Relaxed structures from a DFT study of W on C's site in C (Fd-3m)

They can include metastable forms and reference structures, such as a clean host or a free molecule. Learned potentials proposed many of the starting structures, and made any amorphous part.

A periodic cell (C255W, charge +1, net moment 1 μB), relaxed in HSE06:
256
Lattice="-7.0907 7.0907 7.0907 7.0907 -7.0907 7.0907 7.0907 7.0907 -7.0907" pbc="T T T"
C 6.202 6.2 -6.194
C 7.087 5.319 -5.314
C 5.317 7.089 -5.31
C 6.202 4.43 -4.43
C 4.431 6.203 -4.427
C 3.547 3.544 -3.544
C 5.317 5.316 -3.545
C 3.547 7.093 -3.544
C 2.664 2.661 -2.655
C 9.735 2.654 -2.655
C 4.432 4.43 -2.66
C 7.973 4.431 -2.662
C 2.666 6.212 -2.659
C 6.204 6.203 -2.662
C 4.432 7.978 -2.662
C 3.548 1.773 -1.771
C 7.087 1.772 -1.771
C 5.318 3.539 -1.778
C 8.858 3.545 -1.77
C 1.788 3.551 -1.761
C 3.548 5.319 -1.775
C 7.09 5.313 -1.779
C 5.318 7.089 -1.78
C 3.543 8.864 -1.78
C 10.58 1.759 -1.704
C 2.664 0.89 -0.882
C 6.202 0.887 -0.886
C 4.433 2.658 -0.886
C 7.971 2.655 -0.882
C 2.667 4.436 -0.881
C 6.204 4.419 -0.899
C 0.89 6.213 -0.881
C 4.433 6.2 -0.896
C 2.654 7.979 -0.896
C 9.707 0.881 -0.837
C 0.928 2.664 -0.837
C 0.002 -0.003 0.014
C 3.546 0.005 -0.003
C 7.085 0.001 0.004
C 10.626 -0.01 0.026
C 1.794 1.775 0.026
C 5.317 1.773 0
C 8.84 1.77 0.026
C 3.55 3.544 0.004
C 7.089 3.54 -0.003
C 0.009 3.555 0.026
C 1.775 5.321 0.004
C 5.32 5.296 -0.025
C -0.002 7.096 0.004
C 3.542 7.088 -0.013
C 1.75 8.866 -0.025
C 6.209 6.162 0.838
C 2.616 9.755 0.838
C 2.654 -0.877 0.882
C 6.2 -0.881 0.883
C 9.743 -0.893 0.9
C 0.89 0.888 0.897
C 4.432 0.888 0.887
C 7.964 0.886 0.9
C 11.518 0.883 0.901
C -0.883 2.663 0.901
C 2.671 2.659 0.9
C 6.203 2.657 0.887
C 9.744 2.657 0.897
C 0.892 4.438 0.9
C 4.435 4.426 0.883
C 7.981 4.423 0.882
C -0.887 6.217 0.9
C 2.66 6.206 0.886
C 0.88 7.981 0.883
C 4.429 7.975 0.856
C 0.877 11.527 0.882
C 5.331 7.036 1.705
C 3.49 8.877 1.705
C 3.539 -1.757 1.762
C 7.09 -1.768 1.771
C 10.635 -1.778 1.78
C 1.771 0.003 1.776
C 5.317 0.003 1.772
C 8.858 0 1.78
C 0.001 1.773 1.781
C 3.551 1.774 1.779
C 7.084 1.772 1.779
C 10.633 1.772 1.781
C -1.773 3.547 1.781
C 1.777 3.546 1.78
C 5.318 3.543 1.772
C 8.863 3.542 1.776
C 0 5.323 1.78
C 3.545 5.314 1.771
C 7.096 5.302 1.762
C -1.772 7.097 1.779
C 1.768 7.091 1.771
C -0.004 8.864 1.772
C -1.774 10.63 1.779
C 1.756 10.642 1.762
C 9.752 -2.659 2.663
C 2.627 -2.628 2.652
C 6.198 -2.645 2.656
C 0.878 -0.879 2.66
C 4.429 -0.88 2.656
C 7.976 -0.883 2.663
C -0.888 0.887 2.663
C 2.66 0.888 2.661
C 6.201 0.887 2.662
C 9.747 0.886 2.663
C -2.659 2.658 2.663
C 0.888 2.659 2.663
C 4.434 2.658 2.662
C 7.974 2.658 2.661
C -0.887 4.434 2.663
C 2.659 4.429 2.663
C 6.206 4.426 2.656
C -2.658 6.206 2.661
C 0.883 6.205 2.663
C 4.436 6.191 2.656
C -0.888 7.98 2.662
C 2.645 7.982 2.656
C -2.659 9.747 2.662
C 0.88 9.752 2.656
C 3.506 -3.506 3.536
C 1.758 -1.758 3.544
C 5.317 -1.764 3.546
C 8.877 -1.758 3.548
C -0.003 0.003 3.545
C 3.546 0.002 3.545
C 7.089 0.002 3.547
C -1.773 1.773 3.546
C 1.774 1.773 3.546
C 5.317 1.773 3.546
C 8.861 1.773 3.546
C -3.543 3.543 3.545
C -0.003 3.543 3.547
C 3.546 3.543 3.547
C 7.089 3.543 3.545
C -1.773 5.32 3.546
C 1.758 5.304 3.548
C 5.317 5.31 3.546
C -3.544 7.092 3.545
C -0.003 7.092 3.547
C -1.773 8.863 3.546
C 1.764 8.863 3.546
C -0.003 10.635 3.545
C 7.129 -3.506 3.556
C 3.506 7.052 3.556
C 4.436 -2.645 4.436
C 8.008 -2.628 4.439
C 2.659 -0.883 4.429
C 6.206 -0.88 4.436
C 0.888 0.886 4.428
C 4.434 0.887 4.43
C 7.974 0.888 4.431
C -0.888 2.658 4.429
C 2.66 2.658 4.431
C 6.201 2.658 4.43
C 9.747 2.659 4.428
C -2.66 4.434 4.428
C 0.878 4.425 4.432
C 4.429 4.426 4.436
C 7.976 4.429 4.429
C -4.429 6.205 4.429
C -0.889 6.206 4.431
C 2.627 6.173 4.439
C 6.198 6.191 4.436
C -2.659 7.98 4.43
C 0.88 7.975 4.436
C -0.888 9.747 4.43
C 6.377 -4.258 4.639
C 4.257 7.803 4.639
C 3.545 -1.768 5.321
C 7.096 -1.757 5.329
C 1.777 0 5.312
C 5.318 0.003 5.319
C 8.863 0.003 5.315
C 0.001 1.772 5.311
C 3.551 1.772 5.312
C 7.084 1.774 5.312
C -1.774 3.547 5.311
C 1.771 3.542 5.315
C 5.317 3.542 5.319
C 8.858 3.546 5.312
C -3.546 5.323 5.312
C -0.004 5.317 5.315
C 3.539 5.302 5.329
C 7.09 5.314 5.321
C -5.314 7.091 5.321
C -1.774 7.097 5.312
C 1.756 7.085 5.329
C 7.145 -5.304 5.387
C 5.331 -3.49 5.387
C 5.303 7.036 5.387
C 6.206 -6.207 6.236
C 4.429 -4.429 6.236
C 2.66 -2.661 6.205
C 0.892 -0.893 6.192
C 4.435 -0.881 6.209
C -0.883 0.883 6.191
C 2.671 0.886 6.191
C 6.203 0.888 6.205
C -2.663 2.663 6.191
C 0.89 2.657 6.194
C 4.432 2.657 6.205
C 7.964 2.659 6.191
C -4.439 4.438 6.192
C -0.889 4.436 6.194
C 2.654 4.423 6.21
C 6.2 4.426 6.209
C -2.66 6.217 6.191
C 0.877 6.2 6.21
C 6.209 -2.617 6.254
C 4.426 6.162 6.254
C 5.317 -5.318 7.112
C 3.542 -3.542 7.105
C 1.775 -1.776 7.088
C 5.32 -1.75 7.116
C 0.009 -0.01 7.066
C 3.55 0.001 7.088
C -1.773 1.773 7.07
C 1.794 1.77 7.066
C 5.317 1.773 7.091
C 0.002 3.548 7.077
C 3.546 3.54 7.094
C 7.085 3.544 7.088
C -3.556 3.555 7.066
C -5.322 5.321 7.088
C -1.776 5.34 7.066
C 1.769 5.315 7.095
C 5.315 5.296 7.116
C 0.928 0.881 7.929
C -0.885 2.661 7.946
C -2.665 4.474 7.929
C 4.433 -2.654 7.988
C 2.667 -0.891 7.973
C 4.433 0.887 7.978
C 2.664 2.655 7.974
C 6.202 2.658 7.978
C 0.884 4.43 7.977
C 4.431 4.419 7.991
C 0.054 1.759 8.795
C -1.787 3.6 8.795
C 3.548 -1.773 8.867
C 1.788 -0.006 8.853
C 3.548 1.772 8.863
C 1.776 3.545 8.861
C -0.713 0.713 9.544
C -2.833 2.833 9.544
C 0.917 -0.918 9.743
C 2.664 0.884 9.747
C 0.899 2.654 9.747
C 2.666 -2.666 9.751
C 1.786 -1.787 10.634
C 0.038 -0.039 10.627
W -1.773 1.773 10.637
C 1.78 1.773 10.637
C 0.9 0.892 11.527
C 0.884 -0.884 13.296

A periodic cell (C255W, net moment 2 μB), relaxed in HSE06:
256
Lattice="-7.0907 7.0907 7.0907 7.0907 -7.0907 7.0907 7.0907 7.0907 -7.0907" pbc="T T T"
C 6.2 6.202 -6.199
C 7.084 5.322 -5.317
C 5.316 7.09 -5.314
C 6.201 4.431 -4.431
C 4.432 6.205 -4.429
C 3.548 3.546 -3.544
C 7.087 3.546 -3.546
C 5.317 5.318 -3.545
C 3.55 7.096 -3.544
C 2.666 2.662 -2.656
C 4.433 4.431 -2.66
C 7.971 4.434 -2.662
C 2.671 6.217 -2.659
C 6.203 6.205 -2.661
C 4.433 7.979 -2.66
C 3.548 1.774 -1.772
C 7.087 1.772 -1.772
C 5.319 3.54 -1.778
C 8.858 3.545 -1.773
C 1.791 3.555 -1.763
C 3.55 5.322 -1.773
C 7.089 5.314 -1.778
C 1.776 7.096 -1.773
C 5.319 7.09 -1.776
C 3.544 8.865 -1.776
C 10.581 1.752 -1.718
C 2.664 0.89 -0.883
C 6.201 0.887 -0.886
C 4.433 2.658 -0.886
C 7.971 2.656 -0.883
C 2.669 4.437 -0.881
C 6.204 4.419 -0.898
C 0.891 6.215 -0.881
C 4.434 6.202 -0.892
C 2.656 7.98 -0.892
C 9.706 0.882 -0.843
C 0.928 2.663 -0.843
C -0.001 0 0.005
C 3.546 0.006 -0.003
C 7.084 0.001 0.004
C 10.626 -0.01 0.02
C 1.794 1.777 0.022
C 5.317 1.773 0
C 8.841 1.769 0.022
C 3.55 3.545 0.004
C 7.089 3.54 -0.003
C 0.009 3.555 0.02
C 1.776 5.322 0.005
C 5.321 5.296 -0.022
C -0.001 7.096 0.004
C 3.545 7.091 -0.005
C 1.75 8.867 -0.022
C 6.208 6.162 0.844
C 2.616 9.754 0.844
C 2.653 -0.876 0.881
C 6.2 -0.881 0.884
C 9.744 -0.892 0.897
C 0.888 0.89 0.892
C 4.432 0.889 0.887
C 7.964 0.886 0.899
C 11.519 0.883 0.894
C -0.884 2.662 0.894
C 2.671 2.659 0.899
C 6.203 2.657 0.887
C 9.746 2.656 0.892
C 0.891 4.437 0.897
C 4.434 4.426 0.884
C 7.982 4.421 0.881
C -0.887 6.217 0.899
C 2.661 6.207 0.889
C 0.88 7.98 0.884
C 4.433 7.979 0.872
C 0.875 11.528 0.881
C 5.339 7.036 1.719
C 3.49 8.885 1.719
C 3.535 -1.753 1.763
C 7.09 -1.767 1.773
C 10.636 -1.776 1.779
C 1.768 0.006 1.774
C 5.316 0.003 1.773
C 8.859 0.001 1.779
C 0 1.774 1.776
C 3.55 1.774 1.779
C 7.084 1.771 1.779
C 10.635 1.772 1.776
C -1.772 3.546 1.776
C 1.776 3.545 1.779
C 5.319 3.542 1.773
C 8.866 3.54 1.774
C -0.001 5.322 1.779
C 3.545 5.313 1.773
C 7.1 5.299 1.763
C -1.772 7.096 1.779
C 1.767 7.091 1.773
C -0.004 8.865 1.773
C -1.775 10.63 1.779
C 1.753 10.646 1.763
C 9.755 -2.656 2.663
C 2.616 -2.616 2.655
C 6.202 -2.644 2.661
C 0.873 -0.874 2.659
C 4.428 -0.879 2.656
C 7.979 -0.881 2.663
C -0.889 0.889 2.661
C 2.659 0.889 2.66
C 6.201 0.888 2.662
C 9.749 0.887 2.662
C -2.657 2.657 2.661
C 0.885 2.658 2.662
C 4.433 2.657 2.662
C 7.976 2.657 2.66
C -0.888 4.431 2.662
C 2.656 4.426 2.663
C 6.207 4.424 2.656
C -2.657 6.205 2.66
C 0.88 6.202 2.663
C 4.433 6.19 2.661
C -0.889 7.979 2.662
C 2.644 7.979 2.661
C -2.658 9.747 2.662
C 0.878 9.753 2.656
C 3.49 -3.491 3.524
C 1.75 -1.751 3.542
C 5.317 -1.763 3.546
C 8.885 -1.751 3.549
C -0.006 0.006 3.544
C 3.544 0.003 3.544
C 7.09 0.003 3.547
C -1.773 1.773 3.546
C 1.772 1.773 3.546
C 5.317 1.773 3.546
C 8.863 1.773 3.546
C -3.54 3.54 3.544
C -0.006 3.54 3.547
C 3.544 3.542 3.547
C 7.09 3.542 3.544
C -1.773 5.318 3.546
C 1.75 5.296 3.55
C 5.317 5.309 3.546
C -3.543 7.09 3.544
C -0.004 7.09 3.547
C -1.773 8.863 3.546
C 1.763 8.863 3.546
C 7.144 -3.491 3.567
C 3.49 7.036 3.567
C 4.433 -2.644 4.43
C 8.019 -2.616 4.436
C 2.656 -0.881 4.429
C 6.207 -0.879 4.435
C 0.885 0.887 4.43
C 4.433 0.888 4.43
C 7.976 0.889 4.431
C -0.889 2.657 4.43
C 2.659 2.657 4.431
C 6.201 2.657 4.43
C 9.749 2.658 4.43
C -2.659 4.431 4.43
C 0.873 4.419 4.432
C 4.428 4.424 4.435
C 7.979 4.426 4.429
C -4.427 6.202 4.429
C -0.889 6.205 4.431
C 2.616 6.162 4.436
C 6.202 6.19 4.43
C -2.658 7.979 4.43
C 0.878 7.974 4.435
C -0.889 9.747 4.43
C 2.644 9.748 4.43
C 6.392 -4.244 4.62
C 4.243 7.789 4.62
C 3.545 -1.767 5.318
C 7.1 -1.753 5.328
C 1.776 0.001 5.313
C 5.319 0.003 5.319
C 0 1.772 5.315
C 3.55 1.771 5.313
C 7.084 1.774 5.313
C -1.774 3.546 5.315
C 1.768 3.54 5.318
C 5.316 3.542 5.319
C 8.859 3.545 5.313
C -3.545 5.322 5.313
C -0.006 5.314 5.318
C 3.535 5.299 5.328
C 7.09 5.313 5.318
C -5.314 7.091 5.318
C -1.775 7.096 5.313
C 1.753 7.081 5.328
C 7.144 -5.297 5.373
C 5.339 -3.491 5.373
C 5.296 7.036 5.373
C 6.202 -6.203 6.219
C 4.433 -4.433 6.219
C 2.661 -2.661 6.202
C 6.208 -2.616 6.247
C 0.891 -0.892 6.194
C 4.434 -0.881 6.207
C -0.884 0.883 6.197
C 2.671 0.886 6.192
C 6.203 0.889 6.204
C -2.663 2.662 6.197
C 0.888 2.656 6.199
C 4.432 2.657 6.204
C 7.964 2.659 6.192
C -4.438 4.437 6.194
C -0.89 4.434 6.199
C 2.653 4.421 6.21
C 6.2 4.426 6.207
C -2.66 6.217 6.192
C 0.875 6.199 6.21
C 4.427 6.162 6.247
C 5.317 -5.318 7.1
C 3.545 -3.545 7.096
C 1.776 -1.777 7.087
C 5.321 -1.751 7.113
C 0.009 -0.01 7.072
C 3.55 0.001 7.087
C -1.773 1.773 7.082
C 1.794 1.769 7.069
C 5.317 1.773 7.091
C -0.001 3.545 7.086
C 3.546 3.54 7.095
C 7.084 3.545 7.087
C -3.556 3.555 7.072
C -5.323 5.322 7.087
C -1.777 5.34 7.069
C 1.768 5.314 7.095
C 5.314 5.296 7.113
C 0.928 0.882 7.935
C -2.664 4.474 7.935
C 4.434 -2.656 7.983
C 2.669 -0.892 7.972
C 4.433 0.887 7.978
C -0.889 2.657 7.963
C 2.664 2.656 7.975
C 6.201 2.658 7.978
C 0.883 4.429 7.98
C 4.431 4.419 7.99
C 0.054 1.752 8.809
C -1.795 3.6 8.809
C 3.55 -1.776 8.864
C 1.791 -0.01 8.854
C 3.548 1.772 8.863
C 1.777 3.545 8.864
C -0.699 0.698 9.562
C -2.848 2.847 9.562
C 0.928 -0.929 9.746
C 2.666 0.883 9.747
C 2.671 -2.671 9.75
C 0.901 2.657 9.752
C 1.794 -1.795 10.632
C 0.054 -0.054 10.615
W -1.773 1.773 10.636
C 1.781 1.773 10.636
C 0.9 0.888 11.521
C 0.883 -0.884 13.293

A periodic cell (C255W, charge -1, net moment 1 μB), relaxed in HSE06:
256
Lattice="-7.0907 7.0907 7.0907 7.0907 -7.0907 7.0907 7.0907 7.0907 -7.0907" pbc="T T T"
C 7.087 7.091 -7.089
C 6.2 6.201 -6.2
C 7.084 5.322 -5.317
C 5.316 7.09 -5.316
C 6.202 4.431 -4.43
C 4.432 6.205 -4.43
C 3.547 3.545 -3.544
C 7.088 3.545 -3.546
C 5.318 5.318 -3.545
C 3.552 7.098 -3.544
C 2.662 2.662 -2.657
C 4.433 4.431 -2.66
C 7.972 4.435 -2.663
C 2.673 6.219 -2.659
C 6.203 6.205 -2.661
C 4.434 7.98 -2.66
C 2.66 9.748 -2.66
C 3.546 1.774 -1.774
C 5.319 3.538 -1.78
C 8.861 3.545 -1.775
C 1.789 3.556 -1.764
C 3.551 5.322 -1.773
C 7.09 5.314 -1.779
C 1.778 7.098 -1.772
C 5.319 7.09 -1.774
C 3.546 8.865 -1.774
C 10.59 1.75 -1.727
C 2.662 0.889 -0.886
C 6.202 0.888 -0.888
C 13.288 0.887 -0.88
C 4.433 2.657 -0.888
C 7.973 2.656 -0.886
C 2.668 4.437 -0.881
C 6.204 4.417 -0.9
C 0.892 6.217 -0.88
C 4.435 6.201 -0.891
C 2.658 7.98 -0.889
C 6.206 7.974 -0.89
C 9.711 0.885 -0.848
C 0.924 2.66 -0.848
C 3.544 0.007 -0.005
C 7.085 0.001 0.003
C 10.627 -0.011 0.017
C 1.792 1.777 0.02
C 5.318 1.773 -0.001
C 8.843 1.768 0.02
C 3.55 3.544 0.003
C 7.091 3.538 -0.005
C 0.008 3.556 0.017
C 1.777 5.323 0.005
C 5.323 5.292 -0.024
C 0 7.098 0.006
C 3.548 7.091 -0.002
C 7.099 7.08 -0.017
C 1.753 8.868 -0.019
C 6.206 6.156 0.843
C 2.62 9.751 0.849
C 2.652 -0.874 0.88
C 6.201 -0.879 0.883
C 9.744 -0.892 0.896
C 0.886 0.889 0.89
C 4.431 0.889 0.886
C 7.966 0.887 0.897
C 11.52 0.883 0.89
C -0.885 2.662 0.89
C 2.669 2.658 0.897
C 6.204 2.656 0.886
C 9.749 2.656 0.89
C 0.891 4.437 0.896
C 4.434 4.424 0.883
C 7.983 4.419 0.88
C -0.887 6.219 0.901
C 2.662 6.206 0.89
C 0.883 7.98 0.886
C 4.437 7.978 0.88
C -0.888 9.748 0.888
C 0.876 11.527 0.882
C 5.344 7.029 1.719
C 3.499 8.885 1.728
C 7.089 -1.766 1.774
C 10.636 -1.777 1.779
C 3.534 -1.75 1.762
C 1.767 0.007 1.772
C 5.316 0.004 1.772
C 8.86 0.001 1.778
C -0.002 1.774 1.774
C 3.55 1.774 1.778
C 7.085 1.771 1.778
C 10.637 1.771 1.774
C -1.772 3.545 1.775
C 1.775 3.544 1.778
C 5.319 3.541 1.772
C 8.868 3.538 1.772
C -0.001 5.322 1.779
C 3.546 5.311 1.774
C 7.101 5.295 1.762
C -1.772 7.098 1.78
C 1.77 7.091 1.776
C -0.002 8.865 1.774
C -1.775 10.629 1.78
C 1.755 10.647 1.764
C 6.388 7.786 2.475
C 9.754 -2.656 2.663
C 2.615 -2.61 2.657
C 6.202 -2.642 2.661
C 0.872 -0.872 2.659
C 4.428 -0.877 2.656
C 7.98 -0.879 2.662
C -0.89 0.889 2.66
C 2.658 0.889 2.659
C 6.202 0.888 2.661
C 9.751 0.888 2.661
C -2.656 2.656 2.66
C 0.884 2.657 2.661
C 4.433 2.657 2.661
C 7.977 2.656 2.659
C -0.888 4.431 2.661
C 2.655 4.424 2.662
C 6.207 4.422 2.656
C -2.658 6.205 2.66
C 0.881 6.201 2.663
C 4.433 6.187 2.661
C 8.02 6.156 2.657
C -0.888 7.98 2.662
C 2.652 7.977 2.665
C -2.659 9.747 2.662
C 0.882 9.752 2.657
C 3.491 -3.483 3.519
C 5.318 -1.761 3.546
C 1.748 -1.747 3.54
C -0.008 0.007 3.544
C 3.544 0.004 3.544
C 7.091 0.004 3.547
C -1.773 1.773 3.546
C 1.771 1.773 3.546
C 5.318 1.773 3.546
C 8.864 1.773 3.546
C -3.539 3.538 3.544
C -0.008 3.538 3.547
C 3.544 3.541 3.547
C 7.091 3.541 3.544
C -1.773 5.318 3.546
C 5.317 5.306 3.546
C 8.887 5.292 3.54
C 7.144 7.029 3.519
C -3.544 7.09 3.544
C -0.002 7.09 3.547
C -1.773 8.863 3.546
C 1.77 8.863 3.546
C 7.144 -3.483 3.572
C 8.887 -1.747 3.551
C 1.748 5.292 3.551
C 3.491 7.028 3.572
C 4.433 -2.642 4.43
C 8.02 -2.61 4.434
C 2.655 -0.879 4.429
C 6.207 -0.877 4.435
C 0.884 0.888 4.43
C 4.433 0.888 4.43
C 7.977 0.889 4.432
C -0.89 2.656 4.431
C 2.658 2.656 4.432
C 6.202 2.657 4.43
C -2.658 4.431 4.43
C 0.872 4.417 4.432
C 4.428 4.422 4.435
C 7.98 4.424 4.429
C -4.428 6.201 4.428
C -0.889 6.205 4.431
C 2.615 6.155 4.434
C 6.202 6.187 4.43
C -2.659 7.98 4.429
C 0.882 7.974 4.434
C -0.888 9.747 4.429
C 2.652 9.749 4.426
C 6.388 -4.241 4.616
C 4.247 7.786 4.616
C 3.546 -1.766 5.317
C 7.101 -1.75 5.329
C 1.775 0.001 5.313
C 5.319 0.004 5.319
C -0.002 1.771 5.317
C 3.55 1.771 5.313
C 7.085 1.774 5.313
C -1.774 3.545 5.316
C 1.767 3.538 5.319
C 5.316 3.541 5.319
C 8.86 3.544 5.313
C -3.545 5.322 5.312
C -0.007 5.314 5.318
C 3.534 5.295 5.329
C 7.089 5.311 5.317
C -5.317 7.091 5.315
C -1.775 7.098 5.311
C 1.755 7.079 5.327
C -0.002 8.862 5.317
C 7.136 -5.296 5.364
C 5.344 -3.484 5.372
C 5.291 7.029 5.372
C 4.437 -4.433 6.211
C 2.662 -2.661 6.201
C 6.206 -2.611 6.248
C 0.891 -0.892 6.195
C 4.434 -0.879 6.208
C 2.669 0.887 6.194
C 6.204 0.889 6.205
C -2.662 2.662 6.201
C 0.886 2.656 6.201
C 4.431 2.656 6.205
C 7.966 2.658 6.194
C -4.437 4.437 6.195
C -0.891 4.435 6.2
C 2.652 4.419 6.211
C 6.201 4.424 6.208
C -2.659 6.219 6.19
C 0.876 6.199 6.209
C 4.429 6.156 6.248
C 7.973 6.206 6.201
C 5.317 -5.318 7.093
C 3.548 -3.546 7.093
C 1.777 -1.778 7.086
C 5.323 -1.747 7.115
C 3.55 0.001 7.088
C -1.773 1.773 7.089
C 1.792 1.768 7.071
C 5.318 1.773 7.092
C -0.003 3.545 7.089
C 3.544 3.538 7.096
C 7.085 3.544 7.088
C -3.555 3.556 7.074
C -5.323 5.323 7.086
C -1.778 5.344 7.067
C 1.767 5.313 7.096
C 5.312 5.292 7.115
C 0.924 0.885 7.939
C -2.662 4.48 7.934
C 4.435 -2.656 7.982
C 2.668 -0.892 7.972
C 4.433 0.888 7.979
C -0.893 2.658 7.971
C 2.662 2.656 7.977
C 0.882 4.43 7.981
C 4.431 4.417 7.991
C 0.045 1.75 8.818
C -1.8 3.607 8.81
C 3.551 -1.777 8.864
C 1.789 -0.011 8.855
C 3.546 1.771 8.865
C 1.774 3.545 8.866
C -2.844 2.85 9.566
C 2.662 0.883 9.748
C 2.673 -2.674 9.75
C 0.892 2.658 9.756
W -1.773 1.773 10.636
C 1.775 1.773 10.636
C 0.892 0.887 11.516
